Relaxed structures from a DFT study of CH3CH(CH3)N adsorbed on Cu(111)

They can include metastable forms and reference structures, such as a clean host or a free molecule. Learned potentials proposed many of the starting structures, and made any amorphous part.

A slab (C3Cu64H7N), relaxed in rev-vdW-DF2 with the first 32 atoms held:
75
Lattice="10.2041 0 0 -5.102 8.837 0 0 0 25" pbc="T T F"
Cu 1.276 0.736 6
Cu 3.826 0.736 6
Cu 6.378 0.736 6
Cu 8.929 0.736 6
Cu 0 2.946 6
Cu 2.551 2.946 6
Cu 5.102 2.946 6
Cu 7.653 2.946 6
Cu -1.276 5.155 6
Cu 1.275 5.155 6
Cu 3.826 5.155 6
Cu 6.378 5.155 6
Cu -2.551 7.364 6
Cu 0 7.364 6
Cu 2.551 7.364 6
Cu 5.102 7.364 6
Cu 0 0 8.083
Cu 2.551 0 8.083
Cu 5.102 0 8.083
Cu 7.653 0 8.083
Cu -1.276 2.209 8.083
Cu 1.275 2.209 8.083
Cu 3.826 2.209 8.083
Cu 6.378 2.209 8.083
Cu -2.551 4.418 8.083
Cu 0 4.418 8.083
Cu 2.551 4.418 8.083
Cu 5.102 4.418 8.083
Cu -3.827 6.628 8.083
Cu -1.276 6.628 8.083
Cu 1.276 6.628 8.083
Cu 3.826 6.628 8.083
Cu -0.025 1.482 10.144
Cu 2.527 1.486 10.149
Cu 5.08 1.486 10.134
Cu 7.621 1.487 10.136
Cu -1.307 3.697 10.144
Cu 3.804 3.697 10.149
Cu -0.028 5.91 10.144
Cu 2.53 5.908 10.144
Cu 1.248 8.122 10.137
Cu 1.249 3.698 10.151
Cu 6.345 3.718 10.177
Cu -2.585 5.911 10.154
Cu 5.086 5.91 10.163
Cu -3.851 8.105 10.162
Cu -1.321 8.111 10.175
Cu 3.824 8.102 10.179
Cu 1.246 0.793 12.189
Cu 3.809 0.775 12.202
Cu 6.343 0.757 12.216
Cu 8.88 0.77 12.205
Cu 5.06 2.944 12.203
Cu 7.625 2.947 12.202
Cu -0.035 2.963 12.216
Cu 2.515 2.967 12.217
Cu -1.281 5.158 12.183
Cu 1.243 5.177 12.217
Cu 3.761 5.153 12.19
Cu -0.014 7.389 12.201
Cu 2.498 7.388 12.207
Cu 6.335 5.103 12.291
Cu -2.524 7.429 12.284
Cu 5.013 7.414 12.311
N 6.363 6.643 13.431
C -3.81 6.643 14.893
H -2.506 4.904 15.03
H -1.655 6.474 15.088
H -4.818 8.565 15.086
H -3.035 8.659 15.104
H 5.507 6.08 15.245
C -2.558 5.933 15.418
C -3.903 8.07 15.445
H -2.561 5.894 16.517
H -3.914 8.065 16.545

A slab (C3Cu64H7N), relaxed in rev-vdW-DF2 with the first 32 atoms held:
75
Lattice="10.2041 0 0 -5.102 8.837 0 0 0 25" pbc="T T F"
Cu 1.276 0.736 6
Cu 3.826 0.736 6
Cu 6.378 0.736 6
Cu 8.929 0.736 6
Cu 0 2.946 6
Cu 2.551 2.946 6
Cu 5.102 2.946 6
Cu 7.653 2.946 6
Cu -1.276 5.155 6
Cu 1.275 5.155 6
Cu 3.826 5.155 6
Cu 6.378 5.155 6
Cu -2.551 7.364 6
Cu 0 7.364 6
Cu 2.551 7.364 6
Cu 5.102 7.364 6
Cu 0 0 8.083
Cu 2.551 0 8.083
Cu 5.102 0 8.083
Cu 7.653 0 8.083
Cu -1.276 2.209 8.083
Cu 1.275 2.209 8.083
Cu 3.826 2.209 8.083
Cu 6.378 2.209 8.083
Cu -2.551 4.418 8.083
Cu 0 4.418 8.083
Cu 2.551 4.418 8.083
Cu 5.102 4.418 8.083
Cu -3.827 6.628 8.083
Cu -1.276 6.628 8.083
Cu 1.276 6.628 8.083
Cu 3.826 6.628 8.083
Cu -0.023 1.488 10.149
Cu 5.071 1.488 10.143
Cu -1.297 3.699 10.144
Cu 6.349 3.701 10.144
Cu -2.579 5.912 10.137
Cu -3.85 8.113 10.134
Cu -1.308 8.114 10.136
Cu 1.25 8.11 10.144
Cu 3.802 8.113 10.149
Cu 2.519 1.508 10.176
Cu 7.626 1.488 10.151
Cu 1.259 3.701 10.162
Cu 3.793 3.701 10.153
Cu -0.003 5.893 10.179
Cu 2.526 5.895 10.162
Cu 5.056 5.902 10.175
Cu 1.233 0.734 12.202
Cu 3.798 0.737 12.202
Cu 6.342 0.754 12.216
Cu 8.892 0.757 12.217
Cu -0.066 2.943 12.19
Cu 5.096 2.949 12.183
Cu 7.62 2.967 12.217
Cu -1.329 5.179 12.206
Cu 6.362 5.179 12.201
Cu -2.586 7.384 12.216
Cu -0.049 7.397 12.205
Cu 2.521 7.421 12.189
Cu 5.083 7.402 12.202
Cu 2.507 2.892 12.289
Cu 1.186 5.204 12.31
Cu 3.852 5.219 12.285
N 2.534 4.431 13.43
C 2.563 4.427 14.892
H 3.854 2.678 15.028
H 4.717 4.242 15.089
H 1.568 6.355 15.088
H 3.352 6.437 15.112
H 1.672 3.869 15.241
C 3.809 3.708 15.417
C 2.479 5.853 15.447
H 3.804 3.667 16.517
H 2.465 5.843 16.547

A slab (C3Cu64H7N), relaxed in rev-vdW-DF2 with the first 32 atoms held:
75
Lattice="10.2041 0 0 -5.102 8.837 0 0 0 25" pbc="T T F"
Cu 1.276 0.736 6
Cu 3.826 0.736 6
Cu 6.378 0.736 6
Cu 8.929 0.736 6
Cu 0 2.946 6
Cu 2.551 2.946 6
Cu 5.102 2.946 6
Cu 7.653 2.946 6
Cu -1.276 5.155 6
Cu 1.275 5.155 6
Cu 3.826 5.155 6
Cu 6.378 5.155 6
Cu -2.551 7.364 6
Cu 0 7.364 6
Cu 2.551 7.364 6
Cu 5.102 7.364 6
Cu 0 0 8.083
Cu 2.551 0 8.083
Cu 5.102 0 8.083
Cu 7.653 0 8.083
Cu -1.276 2.209 8.083
Cu 1.275 2.209 8.083
Cu 3.826 2.209 8.083
Cu 6.378 2.209 8.083
Cu -2.551 4.418 8.083
Cu 0 4.418 8.083
Cu 2.551 4.418 8.083
Cu 5.102 4.418 8.083
Cu -3.827 6.628 8.083
Cu -1.276 6.628 8.083
Cu 1.276 6.628 8.083
Cu 3.826 6.628 8.083
Cu 7.624 1.493 10.137
Cu -1.308 3.696 10.137
Cu 1.25 3.691 10.144
Cu 3.802 3.694 10.149
Cu 6.354 3.695 10.133
Cu -0.031 5.906 10.143
Cu 5.079 5.906 10.149
Cu 1.247 8.12 10.143
Cu 3.805 8.117 10.144
Cu -0.005 1.474 10.177
Cu 2.526 1.476 10.162
Cu 5.054 1.482 10.178
Cu -2.583 5.926 10.176
Cu 2.524 5.907 10.15
Cu -3.842 8.118 10.162
Cu -1.309 8.12 10.155
Cu 6.36 0.759 12.203
Cu 8.873 0.761 12.205
Cu -0.049 2.978 12.204
Cu 2.52 3.002 12.189
Cu 5.082 2.982 12.203
Cu 7.617 2.965 12.216
Cu -1.303 5.156 12.203
Cu 1.24 5.172 12.217
Cu 3.79 5.175 12.216
Cu 6.336 5.152 12.2
Cu -0.004 7.366 12.182
Cu 2.517 7.385 12.217
Cu 5.037 7.362 12.19
Cu 1.182 0.785 12.304
Cu 3.848 0.799 12.294
Cu -2.589 7.311 12.289
N 2.522 0.011 13.433
C 2.513 0.014 14.896
H 1.38 1.849 15.138
H 3.148 2.092 15.052
H -3.545 6.9 15.075
H -4.673 8.285 15.106
H -1.61 8.457 15.236
C 2.355 1.435 15.444
C -3.684 7.929 15.441
H 2.408 1.438 16.543
H -3.67 7.915 16.541

A slab (C3Cu64H7N), relaxed in rev-vdW-DF2 with the first 32 atoms held:
75
Lattice="10.2041 0 0 -5.102 8.837 0 0 0 25" pbc="T T F"
Cu 1.276 0.736 6
Cu 3.826 0.736 6
Cu 6.378 0.736 6
Cu 8.929 0.736 6
Cu 0 2.946 6
Cu 2.551 2.946 6
Cu 5.102 2.946 6
Cu 7.653 2.946 6
Cu -1.276 5.155 6
Cu 1.275 5.155 6
Cu 3.826 5.155 6
Cu 6.378 5.155 6
Cu -2.551 7.364 6
Cu 0 7.364 6
Cu 2.551 7.364 6
Cu 5.102 7.364 6
Cu 0 0 8.083
Cu 2.551 0 8.083
Cu 5.102 0 8.083
Cu 7.653 0 8.083
Cu -1.276 2.209 8.083
Cu 1.275 2.209 8.083
Cu 3.826 2.209 8.083
Cu 6.378 2.209 8.083
Cu -2.551 4.418 8.083
Cu 0 4.418 8.083
Cu 2.551 4.418 8.083
Cu 5.102 4.418 8.083
Cu -3.827 6.628 8.083
Cu -1.276 6.628 8.083
Cu 1.276 6.628 8.083
Cu 3.826 6.628 8.083
Cu 5.068 1.485 10.14
Cu 7.631 1.485 10.143
Cu -1.306 3.694 10.14
Cu 3.803 3.696 10.142
Cu 6.35 3.705 10.14
Cu -3.852 8.115 10.147
Cu 1.25 8.121 10.14
Cu -0.008 1.477 10.167
Cu 2.511 1.484 10.168
Cu 1.249 3.699 10.151
Cu -2.576 5.924 10.163
Cu -0.026 5.906 10.151
Cu 2.524 5.906 10.151
Cu 5.072 5.921 10.168
Cu -1.317 8.106 10.163
Cu 3.819 8.105 10.167
Cu 3.827 0.78 12.194
Cu 6.343 0.754 12.211
Cu 8.863 0.775 12.196
Cu -0.038 2.98 12.204
Cu 2.519 2.986 12.201
Cu 5.069 2.965 12.207
Cu 7.62 2.967 12.211
Cu 6.34 5.133 12.194
Cu -1.296 5.165 12.204
Cu 1.24 5.175 12.226
Cu 3.776 5.162 12.201
Cu -0.019 7.378 12.204
Cu 2.502 7.38 12.204
Cu 1.253 0.82 12.311
Cu 5.019 7.342 12.312
Cu -2.543 7.36 12.294
N -3.861 8.121 13.461
C -3.832 8.104 14.921
H 2.505 1.055 15.085
H -2.98 6.119 15.113
H 5.439 6.143 15.085
H -1.686 8.357 15.111
H -4.74 8.63 15.277
C 2.494 0.018 15.455
C 6.332 6.669 15.456
H 2.493 0.038 16.555
H 6.314 6.661 16.556
